Relaxed point defects in Mn5W7Zn2Si22 (P4/mmm)

Each is one defect in a periodic cell, named by the atoms that it adds and removes. Nearby atoms may have rearranged, and its site needn't be the most stable one. Unless it was free, the lattice is the bulk crystal's, which may come from another functional.

One interstitial H atom (HMn10Si44W14Zn4, net moment 2.1 μB), relaxed in r2SCAN with the lattice free:
73
Lattice="-4.4681 -4.4673 -0.0002 -8.9416 0.0055 -0.0019 22.3492 -0.0097 -23.0554" pbc="T T T"
Si 15.69 -4.458 -21.797
Si 17.835 -2.316 -21.801
Si 13.405 -2.244 -21.789
Si 15.626 -0.024 -21.793
Zn 17.953 -0.12 -20.587
Si 11.037 -2.158 -20.483
Si 15.627 -2.218 -20.457
Zn 13.423 -0.037 -20.527
H 12.289 -3.359 -19.924
Mn 11.188 -4.47 -19.211
Mn 8.93 -2.259 -19.213
Mn 13.396 -2.276 -19.216
Mn 11.168 -0.023 -19.217
Si 6.692 -2.232 -18.081
Si 11.15 -2.248 -18.056
Si 8.931 -0.037 -18.109
Si 13.418 -0.019 -18.126
Si 8.926 -2.258 -16.796
Si 13.4 -2.258 -16.8
Si 11.17 -0.013 -16.795
Si 15.639 -0.017 -16.798
W 11.165 -2.252 -15.458
W 6.694 -2.249 -15.462
W 8.931 -0.018 -15.467
W 13.401 -0.021 -15.469
Si 8.93 -2.252 -14.171
Si 4.459 -2.249 -14.173
Si 6.694 -0.015 -14.173
Si 11.165 -0.017 -14.171
Si 2.224 -2.247 -12.845
Si 6.695 -2.25 -12.845
Si 4.458 -0.014 -12.847
Si 8.929 -0.016 -12.845
W 8.93 -2.251 -11.536
W 4.459 -2.248 -11.537
W 6.693 -0.015 -11.537
W 11.164 -0.017 -11.536
Si 2.224 -2.247 -10.236
Si 6.694 -2.249 -10.235
Si 4.458 -0.013 -10.236
Si 8.929 -0.016 -10.235
Si -0.012 -2.245 -8.91
Si 4.459 -2.248 -8.909
Si 2.222 -0.011 -8.91
Si 6.693 -0.014 -8.909
W -2.248 -2.243 -7.617
W 2.223 -2.247 -7.616
W -0.014 -0.01 -7.605
W 4.457 -0.013 -7.604
Si -4.483 -2.243 -6.287
Si -0.013 -2.244 -6.286
Si -2.249 -0.008 -6.288
Si 2.221 -0.011 -6.286
Si -2.248 -2.244 -5.009
Si 2.222 -2.245 -5.008
Si -0.015 -0.01 -4.969
Si 4.457 -0.012 -4.972
Mn -4.483 -2.243 -3.868
Mn -0.014 -2.243 -3.867
Mn -2.249 -0.008 -3.869
Mn 2.221 -0.01 -3.866
Si -6.722 -2.239 -2.618
Si -2.249 -2.242 -2.614
Zn -4.487 -0.005 -2.547
Zn -0.014 -0.01 -2.533
Si -8.96 -2.249 -1.306
Si -4.48 -2.231 -1.308
Si -6.71 -0.001 -1.305
Si -2.261 -0.012 -1.306
W -6.721 -2.241 -0.029
W -2.251 -2.239 -0.007
Mn -4.491 -0.001 -0.035
Mn -0.014 -0.011 -0.019
